Relaxed structures: Pm-3m TaIr3(110) on P4/mmm MnIr(112)

1 cell of TaIr3(110) on 1 of MnIr(112), with [001] along [1-10]; the film is strained by −0.7% and −4.0% in the plane and +1.1% along its normal. The learned potential PET-MAD placed the film on the substrate, for up to three pairs of terminations. DFT then relaxed up to 6 Å on each side of the interface, with the rest of the substrate held and the rest of the film rigid, and the same atoms of each slab alone.

The interface (24 Ir, 9 Mn and 5 Ta atoms), relaxed in r2SCAN+rVV10:
38
Lattice="3.8584 0 0 0 5.2759 0 0 0 38.4" pbc="T T F"
Ir 0 1.902 7.066
Mn 0 4.54 7.066
Mn 1.929 0.675 8.382
Ir 1.929 3.313 8.382
Mn 0 2.086 9.698
Ir 0 4.724 9.698
Ir 1.929 0.859 11.014
Mn 1.929 3.497 11.014
Ir 0 2.27 12.329
Mn 0 4.908 12.329
Mn 1.929 1.037 13.641
Ir 1.929 3.674 13.65
Mn 0 2.44 14.95
Ir 0 5.09 14.964
Ir 1.929 1.222 16.283
Mn 1.929 3.867 16.282
Ir 0 2.619 17.58
Mn 0 5.257 17.611
Ir 1.929 1.337 18.997
Ir 1.929 3.99 18.967
Ta 0 2.658 20.303
Ir 0 0.016 20.373
Ir 1.929 1.341 21.751
Ir 1.929 3.978 21.762
Ta 0 0.017 23.105
Ir 0 2.655 23.147
Ir 1.929 1.333 24.517
Ir 1.929 3.97 24.521
Ir 0 0.014 25.908
Ta 0 2.651 25.908
Ir 1.929 1.335 27.296
Ir 1.929 3.968 27.294
Ta 3.858 0.014 28.694
Ir 3.857 2.651 28.708
Ir 1.928 1.342 30.135
Ir 1.929 3.96 30.132
Ta 0.001 2.654 31.346
Ir 0 0.011 31.352

The strained slab of Pm-3m TaIr3(110) alone (15 Ir and 5 Ta atoms), relaxed in r2SCAN+rVV10:
20
Lattice="3.8584 0 0 0 5.2759 0 0 0 25.6" pbc="T T F"
Ir 1.928 1.335 6.651
Ir 1.928 3.94 6.651
Ta 3.857 2.638 7.894
Ir 3.858 0 7.959
Ir 1.928 1.317 9.354
Ir 1.928 3.958 9.354
Ir 3.858 2.638 10.722
Ta 3.858 5.275 10.702
Ir 1.928 1.318 12.095
Ir 1.928 3.956 12.099
Ta 3.858 2.636 13.486
Ir 3.858 5.275 13.486
Ir 1.928 1.32 14.874
Ir 1.928 3.953 14.872
Ir 3.856 2.636 16.286
Ta 3.857 5.275 16.272
Ir 1.927 1.327 17.713
Ir 1.928 3.945 17.71
Ta 0 2.639 18.925
Ir 3.858 5.272 18.93

The interface (24 Ir, 9 Mn and 5 Ta atoms), relaxed in r2SCAN+rVV10:
38
Lattice="3.8584 0 0 0 5.2759 0 0 0 38.4" pbc="T T F"
Ir 0 1.902 7.036
Mn 0 4.54 7.036
Mn 1.929 0.675 8.352
Ir 1.929 3.313 8.352
Mn 0 2.086 9.668
Ir 0 4.724 9.668
Ir 1.929 0.859 10.984
Mn 1.929 3.497 10.984
Ir 0 2.27 12.299
Mn 0 4.908 12.299
Mn 1.929 1.035 13.607
Ir 1.929 3.681 13.623
Mn 0 2.453 14.941
Ir 0 5.099 14.928
Ir 1.929 1.218 16.268
Mn 1.929 3.878 16.253
Mn 0 5.253 17.544
Ir 0 2.65 17.618
Ir 1.929 4.102 18.948
Ta 1.929 1.46 19.014
Ir 0 0.142 20.371
Ir 0 2.781 20.356
Ir 1.929 1.473 21.768
Ta 1.929 4.115 21.757
Ir 0 2.795 23.147
Ir 0 0.16 23.152
Ta 1.929 1.477 24.543
Ir 1.929 4.116 24.543
Ir 0 0.159 25.934
Ir 0 2.797 25.93
Ir 1.929 1.479 27.315
Ta 1.929 4.116 27.333
Ir 0 0.162 28.686
Ir 0.001 2.794 28.688
Ir 1.932 4.118 30.046
Ta 1.929 1.479 30.156
Ir 0.003 0.171 31.36
Ir 0 2.79 31.358

The strained slab of Pm-3m TaIr3(110) alone (15 Ir and 5 Ta atoms), relaxed in r2SCAN+rVV10:
20
Lattice="3.8584 0 0 0 5.2759 0 0 0 25.6" pbc="T T F"
Ir 1.93 4.1 6.647
Ta 1.93 1.462 6.698
Ir 0.001 0.147 7.841
Ir 0.001 2.777 7.841
Ir 1.93 1.462 9.303
Ta 1.93 4.1 9.347
Ir 0.001 0.146 10.714
Ir 0.001 2.778 10.714
Ta 1.93 1.461 12.114
Ir 1.93 4.1 12.114
Ir 0.001 0.143 13.505
Ir 0.001 2.782 13.501
Ir 1.93 1.463 14.886
Ta 1.93 4.101 14.904
Ir 0.001 0.146 16.257
Ir 0.002 2.779 16.259
Ir 1.933 4.103 17.617
Ta 1.93 1.464 17.727
Ir 0.004 0.155 18.931
Ir 0.001 2.775 18.929
